Relaxed surfaces of Zr3As4Si2 (Pnma)

Miller indices refer to the conventional cell with roughly a = 6.8 Å, b = 11.0 Å, c = 9.1 Å. A slab's termination, or an adsorbate's site, needn't be the most stable one. Unless it was free, the lattice is the bulk crystal's, which may come from another functional.

A (230) slab (64 As, 32 Si and 48 Zr atoms), relaxed in RPBE:
144
Lattice="9.3012 0 0 0 29.6693 0 0 0 23.4598" pbc="T T F"
As 4.348 8.35 7.579
As 6.316 12.875 7.606
As 0.302 23.185 7.579
As 7.635 27.709 7.606
As 6.341 3.25 7.841
As 7.801 8.097 7.773
As 7.61 18.084 7.841
As 6.151 22.932 7.773
As 1.454 0.789 7.928
As 3.143 5.681 7.934
Si 8.875 5.683 7.887
Zr 5.924 6.034 7.915
As 3.196 15.623 7.928
As 1.507 20.515 7.934
Si 5.077 20.517 7.887
Zr 8.028 20.868 7.915
As 5.116 0.637 7.968
Zr 7.974 1.021 8.049
As 1.627 10.708 7.954
Zr 8.101 10.835 8.023
As 8.835 15.471 7.968
Zr 5.978 15.855 8.049
As 3.024 25.543 7.954
Zr 5.851 25.669 8.023
Si 5.17 10.655 8.142
Si 8.781 25.489 8.142
Si 0.537 3.193 8.197
Si 0.584 13.032 8.246
Si 4.113 18.028 8.197
Si 4.066 27.867 8.246
Zr 3.329 2.899 8.507
Zr 1.477 7.915 8.503
Zr 1.322 17.734 8.507
Zr 3.173 22.749 8.503
Zr 3.384 12.786 8.586
Zr 1.266 27.621 8.586
Zr 6.125 8.83 10.036
Zr 7.827 23.664 10.036
Zr 7.871 3.941 10.116
Zr 7.807 13.776 10.12
Zr 6.081 18.776 10.116
Zr 6.145 28.61 10.12
As 0.35 6.098 10.248
As 4.3 20.933 10.248
Si 4.3 1.065 10.376
Si 4.276 10.871 10.433
Si 0.351 15.9 10.376
Si 0.374 25.706 10.433
As 1.489 3.383 10.51
Si 5.135 3.438 10.492
As 6.079 6.036 10.534
As 1.398 13.367 10.539
As 3.161 18.217 10.51
Si 8.816 18.273 10.492
As 7.873 20.871 10.534
As 3.252 28.202 10.539
As 7.853 1.171 10.619
As 3.257 8.44 10.598
Si 8.857 8.441 10.566
As 7.829 10.962 10.589
As 6.099 16.006 10.619
As 1.393 23.275 10.598
Si 5.095 23.276 10.566
As 6.123 25.797 10.589
As 5.086 13.24 10.699
As 8.866 28.075 10.699
Zr 3.227 5.61 10.779
Zr 1.423 20.445 10.779
Zr 1.405 0.608 10.852
Zr 1.429 10.483 10.877
Zr 3.246 15.443 10.852
Zr 3.222 25.318 10.877
Zr 6.055 1.654 12.608
Zr 7.873 6.614 12.583
Zr 7.897 16.489 12.608
Zr 6.079 21.448 12.583
Zr 6.074 11.487 12.681
Zr 7.878 26.321 12.681
As 3.202 1.091 12.841
As 4.216 3.856 12.76
As 1.448 15.926 12.841
As 0.435 18.691 12.76
As 7.903 3.73 12.921
As 1.472 6.135 12.871
Si 0.444 8.656 12.894
As 6.044 8.656 12.862
As 3.223 11.06 12.926
As 6.049 18.564 12.921
As 3.178 20.969 12.871
Si 4.206 23.49 12.894
As 7.908 23.491 12.862
As 1.428 25.895 12.926
Si 5.025 6.225 13.026
Si 4.166 13.659 12.968
As 7.812 13.714 12.95
Si 8.927 21.06 13.026
Si 0.485 28.493 12.968
As 6.14 28.549 12.95
Si 8.951 1.197 13.084
Si 5.001 16.032 13.084
As 8.951 10.999 13.212
As 5.001 25.834 13.212
Zr 1.495 3.321 13.34
Zr 1.43 13.156 13.344
Zr 3.156 18.156 13.34
Zr 3.221 27.99 13.344
Zr 3.177 8.267 13.424
Zr 1.474 23.102 13.424
Zr 5.917 4.31 14.874
Zr 8.035 19.145 14.874
Zr 7.824 9.182 14.957
Zr 5.973 14.198 14.953
Zr 6.128 24.017 14.957
Zr 7.979 29.033 14.953
Si 8.717 4.064 15.214
Si 5.235 18.899 15.214
Si 4.131 6.442 15.318
Si 8.764 13.904 15.263
Si 0.52 21.277 15.318
Si 5.188 28.738 15.263
Zr 3.323 1.242 15.411
Zr 1.2 6.262 15.437
Zr 1.327 16.076 15.411
Zr 3.45 21.097 15.437
As 6.105 1.473 15.532
As 0.466 1.625 15.492
As 7.674 6.389 15.506
Zr 3.377 11.063 15.544
As 6.158 11.416 15.525
As 7.847 16.308 15.532
As 4.185 16.46 15.492
As 6.277 21.223 15.506
Zr 1.274 25.898 15.544
As 7.794 26.251 15.525
Si 0.426 11.414 15.573
As 2.96 13.847 15.619
Si 4.224 26.249 15.573
As 1.691 28.682 15.619
As 1.501 9 15.687
As 3.15 23.835 15.687
As 2.985 4.222 15.854
As 4.953 8.746 15.881
As 1.666 19.057 15.854
As 8.999 23.581 15.881

A (230) slab with H added as an adsorbate (64 As, 1 H, 32 Si and 48 Zr atoms), relaxed in RPBE with the first 72 atoms held:
145
Lattice="9.3012 0 0 0 29.6693 0 0 0 23.4598" pbc="T T F"
As 4.348 8.35 6.329
As 0.302 23.185 6.329
As 6.316 12.875 6.356
As 7.635 27.709 6.356
As 7.801 8.097 6.523
As 6.151 22.932 6.523
As 6.341 3.25 6.591
Si 8.875 5.683 6.637
As 7.61 18.084 6.591
Si 5.077 20.517 6.637
As 5.116 0.637 6.718
As 1.454 0.789 6.678
As 3.143 5.681 6.684
Zr 5.924 6.034 6.665
As 1.627 10.708 6.704
As 8.835 15.471 6.718
As 3.196 15.623 6.678
As 1.507 20.515 6.684
Zr 8.028 20.868 6.665
As 3.024 25.543 6.704
Zr 7.974 1.021 6.799
Zr 8.101 10.835 6.773
Zr 5.978 15.855 6.799
Zr 5.851 25.669 6.773
Si 0.537 3.193 6.947
Si 5.17 10.655 6.892
Si 4.113 18.028 6.947
Si 8.781 25.489 6.892
Si 0.584 13.032 6.996
Si 4.066 27.867 6.996
Zr 3.329 2.899 7.257
Zr 1.477 7.915 7.253
Zr 3.384 12.786 7.336
Zr 1.322 17.734 7.257
Zr 3.173 22.749 7.253
Zr 1.266 27.621 7.336
Zr 6.125 8.83 8.786
Zr 7.827 23.664 8.786
Zr 7.871 3.941 8.866
Zr 7.807 13.776 8.87
Zr 6.081 18.776 8.866
Zr 6.145 28.61 8.87
As 0.35 6.098 8.998
As 4.3 20.933 8.998
Si 4.3 1.065 9.126
Si 0.351 15.9 9.126
Si 5.135 3.438 9.242
Si 4.276 10.871 9.183
Si 8.816 18.273 9.242
Si 0.374 25.706 9.183
As 1.489 3.383 9.26
As 6.079 6.036 9.284
As 3.257 8.44 9.348
Si 8.857 8.441 9.316
As 7.829 10.962 9.339
As 1.398 13.367 9.289
As 3.161 18.217 9.26
As 7.873 20.871 9.284
As 1.393 23.275 9.348
Si 5.095 23.276 9.316
As 6.123 25.797 9.339
As 3.252 28.202 9.289
As 7.853 1.171 9.369
As 5.086 13.24 9.449
As 6.099 16.006 9.369
As 8.866 28.075 9.449
Zr 3.227 5.61 9.529
Zr 1.423 20.445 9.529
Zr 1.405 0.608 9.602
Zr 1.429 10.483 9.627
Zr 3.246 15.443 9.602
Zr 3.222 25.318 9.627
Zr 7.873 6.616 11.329
Zr 7.904 16.486 11.329
Zr 6.083 21.453 11.327
Zr 6.057 1.654 11.356
Zr 6.093 11.511 11.43
Zr 7.879 26.324 11.432
As 4.217 3.856 11.508
As 0.438 18.685 11.509
As 3.203 1.089 11.589
As 1.471 6.137 11.62
Si 0.446 8.661 11.638
As 6.042 8.657 11.61
As 7.862 13.724 11.645
As 1.447 15.921 11.641
As 3.187 20.965 11.619
Si 4.212 23.493 11.646
As 7.918 23.486 11.607
As 7.903 3.731 11.669
As 3.233 11.069 11.672
Si 4.181 13.653 11.745
As 6.052 18.56 11.669
As 1.427 25.892 11.676
Si 0.488 28.493 11.719
As 6.14 28.551 11.7
Si 8.951 1.196 11.834
Si 5.025 6.225 11.779
Si 5.019 16.031 11.834
Si 8.935 21.059 11.777
As 8.953 11.011 11.963
As 5.006 25.831 11.962
Zr 1.497 3.317 12.087
Zr 1.428 13.172 12.15
Zr 3.159 18.151 12.093
Zr 3.223 27.987 12.096
Zr 3.176 8.263 12.18
Zr 1.487 23.096 12.173
Zr 5.918 4.302 13.624
Zr 8.037 19.133 13.617
Zr 7.837 9.176 13.705
Zr 6.079 14.209 13.684
Zr 6.138 24.013 13.707
Zr 7.98 29.029 13.703
Si 8.721 4.061 13.964
Si 5.235 18.899 13.958
Si 5.188 28.736 14.012
Si 4.134 6.431 14.071
Si 0.535 21.269 14.063
Zr 3.323 1.246 14.158
As 0.463 1.624 14.243
Zr 1.206 6.254 14.188
Si 8.903 13.875 14.23
As 7.911 16.306 14.198
As 4.245 16.495 14.243
Zr 3.462 21.094 14.184
As 6.106 1.468 14.281
As 7.68 6.379 14.258
Zr 3.397 11.029 14.297
Si 0.433 11.383 14.308
As 6.188 11.395 14.265
As 3.135 13.811 14.289
Zr 1.373 15.973 14.27
As 6.297 21.221 14.251
Zr 1.284 25.891 14.297
Si 4.227 26.243 14.323
As 7.802 26.247 14.273
As 3.163 23.83 14.428
As 1.686 28.681 14.361
As 1.523 8.993 14.47
As 2.985 4.203 14.589
As 4.972 8.73 14.615
As 1.683 19.054 14.604
As 9.012 23.564 14.63
H 0.518 14.442 15.47

A (230) slab with H added as an adsorbate (64 As, 1 H, 32 Si and 48 Zr atoms), relaxed in RPBE with the first 72 atoms held:
145
Lattice="9.3012 0 0 0 29.6693 0 0 0 23.4598" pbc="T T F"
As 4.348 8.35 6.329
As 0.302 23.185 6.329
As 6.316 12.875 6.356
As 7.635 27.709 6.356
As 7.801 8.097 6.523
As 6.151 22.932 6.523
As 6.341 3.25 6.591
Si 8.875 5.683 6.637
As 7.61 18.084 6.591
Si 5.077 20.517 6.637
As 5.116 0.637 6.718
As 1.454 0.789 6.678
As 3.143 5.681 6.684
Zr 5.924 6.034 6.665
As 1.627 10.708 6.704
As 8.835 15.471 6.718
As 3.196 15.623 6.678
As 1.507 20.515 6.684
Zr 8.028 20.868 6.665
As 3.024 25.543 6.704
Zr 7.974 1.021 6.799
Zr 8.101 10.835 6.773
Zr 5.978 15.855 6.799
Zr 5.851 25.669 6.773
Si 0.537 3.193 6.947
Si 5.17 10.655 6.892
Si 4.113 18.028 6.947
Si 8.781 25.489 6.892
Si 0.584 13.032 6.996
Si 4.066 27.867 6.996
Zr 3.329 2.899 7.257
Zr 1.477 7.915 7.253
Zr 3.384 12.786 7.336
Zr 1.322 17.734 7.257
Zr 3.173 22.749 7.253
Zr 1.266 27.621 7.336
Zr 6.125 8.83 8.786
Zr 7.827 23.664 8.786
Zr 7.871 3.941 8.866
Zr 7.807 13.776 8.87
Zr 6.081 18.776 8.866
Zr 6.145 28.61 8.87
As 0.35 6.098 8.998
As 4.3 20.933 8.998
Si 4.3 1.065 9.126
Si 0.351 15.9 9.126
Si 5.135 3.438 9.242
Si 4.276 10.871 9.183
Si 8.816 18.273 9.242
Si 0.374 25.706 9.183
As 1.489 3.383 9.26
As 6.079 6.036 9.284
As 3.257 8.44 9.348
Si 8.857 8.441 9.316
As 7.829 10.962 9.339
As 1.398 13.367 9.289
As 3.161 18.217 9.26
As 7.873 20.871 9.284
As 1.393 23.275 9.348
Si 5.095 23.276 9.316
As 6.123 25.797 9.339
As 3.252 28.202 9.289
As 7.853 1.171 9.369
As 5.086 13.24 9.449
As 6.099 16.006 9.369
As 8.866 28.075 9.449
Zr 3.227 5.61 9.529
Zr 1.423 20.445 9.529
Zr 1.405 0.608 9.602
Zr 1.429 10.483 9.627
Zr 3.246 15.443 9.602
Zr 3.222 25.318 9.627
Zr 7.865 6.602 11.324
Zr 6.083 21.452 11.327
Zr 6.058 1.647 11.356
Zr 6.072 11.493 11.436
Zr 7.905 16.491 11.358
Zr 7.877 26.319 11.428
As 4.22 3.85 11.506
As 0.443 18.689 11.505
As 3.209 1.08 11.592
As 1.46 6.119 11.629
Si 0.436 8.642 11.626
As 6.018 8.642 11.585
As 7.816 13.726 11.649
As 1.46 15.908 11.602
As 3.185 20.969 11.62
Si 4.21 23.49 11.642
As 7.915 23.491 11.61
As 7.913 3.716 11.675
As 3.231 11.032 11.681
Si 4.171 13.663 11.724
As 6.06 18.573 11.666
As 1.427 25.889 11.675
Si 0.487 28.485 11.716
As 6.142 28.544 11.698
Si 8.954 1.188 11.835
Si 5.019 6.216 11.783
Si 5.013 16.032 11.829
Si 8.937 21.062 11.772
As 8.893 10.976 11.933
As 5.002 25.83 11.96
Zr 1.505 3.306 12.092
Zr 3.168 18.15 12.084
Zr 3.221 27.982 12.099
Zr 3.153 8.253 12.207
Zr 1.452 13.141 12.174
Zr 1.484 23.095 12.179
Zr 5.924 4.287 13.623
Zr 8.04 19.164 13.615
Zr 7.8 9.1 13.666
Zr 5.99 14.203 13.698
Zr 6.132 24.016 13.706
Zr 7.985 29.022 13.701
Si 8.745 14.067 13.915
Si 8.729 4.034 13.979
Si 5.236 18.908 13.957
Si 5.194 28.728 14.011
Si 4.132 6.415 14.076
Si 0.518 21.269 14.072
Zr 3.324 1.226 14.163
As 0.462 1.616 14.236
Zr 1.206 6.204 14.2
As 7.673 6.373 14.237
Si 0.638 11.257 14.225
Zr 1.387 16.128 14.173
As 4.226 16.479 14.244
Zr 3.454 21.095 14.187
As 6.28 21.23 14.249
As 6.108 1.459 14.281
Zr 3.502 11.023 14.283
As 6.234 11.408 14.259
As 7.864 16.346 14.303
Zr 1.285 25.893 14.297
Si 4.229 26.239 14.325
As 7.797 26.24 14.277
As 3.051 13.852 14.389
As 3.163 23.832 14.434
As 1.691 28.664 14.37
As 1.55 8.98 14.541
As 2.989 4.176 14.594
As 4.993 8.691 14.633
As 1.691 19.03 14.581
As 9.01 23.586 14.627
H 9.194 11.559 15.503

A (101) slab (32 As, 16 Si and 24 Zr atoms), relaxed in RPBE:
72
Lattice="10.9266 0 0 0 11.4567 0 0 0 25.5632" pbc="T T F"
As 0.91 4.071 7.612
As 4.553 4.071 7.612
As 8.195 4.061 7.613
Zr 2.732 2.15 7.902
Zr 6.355 2.162 7.927
Zr 10.034 2.162 7.927
As 6.305 10.831 8.679
As 10.084 10.831 8.679
As 2.732 10.931 8.686
Si 0.83 7.506 9.136
Si 4.633 7.506 9.136
As 8.195 7.506 9.125
Zr 2.732 5.221 9.413
Zr 6.372 5.265 9.4
Zr 10.018 5.265 9.4
Si 0.883 0.967 9.661
Si 4.58 0.967 9.661
As 8.195 1.064 9.704
As 2.732 2.599 10.507
Si 6.315 2.686 10.564
Si 10.075 2.686 10.564
As 2.732 7.657 10.714
Zr 0.911 9.847 10.692
Zr 4.553 9.847 10.692
Zr 8.195 9.878 10.688
Si 6.375 7.69 10.869
Si 10.014 7.69 10.869
As 8.195 4.395 11.388
As 0.849 4.521 11.428
As 4.614 4.521 11.428
Zr 0.924 1.647 12.429
Zr 4.539 1.647 12.429
Zr 8.195 1.641 12.46
As 6.328 10.993 12.543
As 10.062 10.993 12.543
As 2.732 10.993 12.618
As 8.195 8.015 12.946
As 0.865 8.015 13.02
As 4.598 8.015 13.02
Zr 2.732 5.91 13.103
Zr 6.387 5.904 13.135
Zr 10.003 5.904 13.135
As 6.312 3.03 14.135
As 10.078 3.03 14.135
As 2.732 3.156 14.175
Si 0.912 11.318 14.694
Si 4.551 11.318 14.694
As 8.195 11.351 14.849
Zr 2.732 9.13 14.875
Zr 6.374 9.161 14.871
Zr 10.016 9.161 14.871
Si 0.852 4.865 14.999
Si 4.611 4.865 14.999
As 8.195 4.953 15.056
As 2.732 6.487 15.859
Si 6.346 6.584 15.903
Si 10.044 6.584 15.903
Zr 0.909 2.286 16.163
Zr 4.554 2.286 16.163
Zr 8.195 2.33 16.15
As 2.732 0.045 16.438
Si 6.293 0.045 16.427
Si 10.097 0.045 16.427
As 8.195 8.077 16.877
As 0.842 8.176 16.884
As 4.621 8.176 16.884
Zr 0.892 5.389 17.636
Zr 4.571 5.389 17.636
Zr 8.195 5.401 17.661
As 2.732 3.49 17.951
As 6.374 3.481 17.951
As 10.016 3.481 17.951

A (101) slab with H added as an adsorbate (32 As, 1 H, 16 Si and 24 Zr atoms), relaxed in RPBE with the first 36 atoms held:
73
Lattice="10.9266 0 0 0 11.4567 0 0 0 25.5632" pbc="T T F"
As 0.91 4.071 6.362
As 4.553 4.071 6.362
As 8.195 4.061 6.363
Zr 2.732 2.15 6.652
Zr 6.355 2.162 6.677
Zr 10.034 2.162 6.677
As 6.305 10.831 7.429
As 10.084 10.831 7.429
As 2.732 10.931 7.436
Si 0.83 7.506 7.886
Si 4.633 7.506 7.886
As 8.195 7.506 7.875
Zr 6.372 5.265 8.15
Zr 10.018 5.265 8.15
Zr 2.732 5.221 8.163
Si 0.883 0.967 8.411
Si 4.58 0.967 8.411
As 8.195 1.064 8.454
As 2.732 2.599 9.257
Si 6.315 2.686 9.314
Si 10.075 2.686 9.314
Zr 0.911 9.847 9.442
Zr 4.553 9.847 9.442
Zr 8.195 9.878 9.438
As 2.732 7.657 9.464
Si 6.375 7.69 9.619
Si 10.014 7.69 9.619
As 8.195 4.395 10.138
As 0.849 4.521 10.178
As 4.614 4.521 10.178
Zr 0.924 1.647 11.179
Zr 4.539 1.647 11.179
Zr 8.195 1.641 11.21
As 6.328 10.993 11.293
As 10.062 10.993 11.293
As 2.732 10.993 11.368
As 8.203 8.004 11.688
As 0.866 8 11.774
As 4.592 8.002 11.76
Zr 2.732 5.902 11.868
Zr 6.392 5.896 11.872
Zr 10.003 5.893 11.899
As 6.31 3.03 12.894
As 10.094 3.033 12.904
As 2.728 3.166 12.947
Si 4.541 11.303 13.435
Si 0.915 11.317 13.454
Zr 2.731 9.125 13.616
Zr 10.018 9.148 13.618
Zr 6.376 9.158 13.587
As 8.203 11.336 13.596
Si 0.847 4.854 13.779
Si 4.628 4.858 13.77
As 8.186 4.95 13.833
Si 6.349 6.576 14.61
As 2.762 6.493 14.653
Si 10.017 6.571 14.686
Zr 4.547 2.264 14.913
Zr 8.207 2.315 14.898
Zr 0.91 2.287 14.958
As 2.729 0.034 15.192
Si 6.287 0.026 15.153
Si 10.103 0.035 15.179
As 8.181 8.089 15.599
As 0.85 8.16 15.632
As 4.631 8.182 15.604
Zr 0.897 5.363 16.43
Zr 4.721 5.41 16.469
Zr 8.026 5.426 16.49
As 6.371 3.337 16.654
As 2.762 3.507 16.725
As 9.983 3.512 16.717
H 6.366 6.104 17.498

A (101) slab with H added as an adsorbate (32 As, 1 H, 16 Si and 24 Zr atoms), relaxed in RPBE with the first 36 atoms held:
73
Lattice="10.9266 0 0 0 11.4567 0 0 0 25.5632" pbc="T T F"
As 0.91 4.071 6.362
As 4.553 4.071 6.362
As 8.195 4.061 6.363
Zr 2.732 2.15 6.652
Zr 6.355 2.162 6.677
Zr 10.034 2.162 6.677
As 6.305 10.831 7.429
As 10.084 10.831 7.429
As 2.732 10.931 7.436
Si 0.83 7.506 7.886
Si 4.633 7.506 7.886
As 8.195 7.506 7.875
Zr 6.372 5.265 8.15
Zr 10.018 5.265 8.15
Zr 2.732 5.221 8.163
Si 0.883 0.967 8.411
Si 4.58 0.967 8.411
As 8.195 1.064 8.454
As 2.732 2.599 9.257
Si 6.315 2.686 9.314
Si 10.075 2.686 9.314
Zr 0.911 9.847 9.442
Zr 4.553 9.847 9.442
Zr 8.195 9.878 9.438
As 2.732 7.657 9.464
Si 6.375 7.69 9.619
Si 10.014 7.69 9.619
As 8.195 4.395 10.138
As 0.849 4.521 10.178
As 4.614 4.521 10.178
Zr 0.924 1.647 11.179
Zr 4.539 1.647 11.179
Zr 8.195 1.641 11.21
As 6.328 10.993 11.293
As 10.062 10.993 11.293
As 2.732 10.993 11.368
As 8.203 8.017 11.693
Zr 2.727 5.919 11.847
As 0.866 8.027 11.772
As 4.595 8.015 11.762
Zr 6.389 5.911 11.87
Zr 10.009 5.909 11.882
As 6.31 3.071 12.854
As 10.086 3.058 12.854
As 2.717 3.172 12.893
Si 0.917 11.331 13.453
Si 4.522 11.314 13.471
Zr 2.731 9.135 13.63
Zr 6.371 9.143 13.556
Zr 10.023 9.169 13.62
As 8.231 11.359 13.629
Si 0.859 4.899 13.748
Si 4.604 4.898 13.734
As 8.2 4.979 13.795
As 2.724 6.504 14.596
Si 6.342 6.586 14.621
Si 10.047 6.603 14.649
Zr 0.911 2.315 14.896
Zr 4.522 2.351 14.881
Zr 8.219 2.392 14.872
Si 6.314 0.232 15.108
As 2.729 0.078 15.208
Si 10.124 0.074 15.196
As 8.159 8.09 15.603
As 0.841 8.203 15.639
As 4.689 8.217 15.617
Zr 0.889 5.421 16.384
Zr 4.57 5.427 16.368
Zr 8.189 5.426 16.4
H 6.481 10.936 16.397
As 2.728 3.523 16.69
As 6.366 3.496 16.674
As 10.016 3.507 16.698
